Relaxed structures: Fm-3m NbC(100) on I4/mmm WSi2(001)

1 cell of NbC(100) on 1 of WSi2(001), with [01-1] along [100]; the film is strained by +1.2% and +1.2% in the plane and −0.1% along its normal. The learned potential PET-MAD placed the film on the substrate, for up to three pairs of terminations. DFT then relaxed up to 6 Å on each side of the interface, with the rest of the substrate held and the rest of the film rigid, and the same atoms of each slab alone.

The interface (6 C, 6 Nb, 6 Si and 3 W atoms), relaxed in r2SCAN+rVV10:
21
Lattice="3.2036 0 0 0 3.2036 0 0 0 38.4" pbc="T T F"
Si 1.607 1.6 7.505
W 0.003 3.203 8.782
Si 1.605 1.6 10.033
Si 0.001 3.203 11.338
W 1.602 1.602 12.627
Si 0 0 13.94
Si 1.602 1.602 15.244
W 0 0 16.537
Si 1.602 1.602 17.793
C 1.602 1.602 19.662
Nb 0 0 19.823
Nb 1.602 1.602 21.927
C 0 3.203 21.93
Nb 3.203 3.202 24.112
C 1.602 1.602 24.154
C 0 0 26.369
Nb 1.602 1.602 26.369
Nb 0.003 0 28.56
C 1.605 1.601 28.619
Nb 1.606 1.605 30.673
C 0.005 0 30.88

The strained slab of Fm-3m NbC(100) alone (6 C and 6 Nb atoms), relaxed in r2SCAN+rVV10:
12
Lattice="3.2036 0 0 0 3.2036 0 0 0 25.6" pbc="T T F"
C 1.597 1.593 7.221
Nb 3.199 3.195 7.399
Nb 1.597 1.593 9.529
C 3.199 3.195 9.458
C 1.597 1.593 11.717
Nb 3.198 3.195 11.669
Nb 1.597 1.593 13.922
C 3.199 3.195 13.922
Nb 3.201 3.195 16.113
C 1.6 1.593 16.173
Nb 1.601 1.596 18.226
C 3.203 3.195 18.433
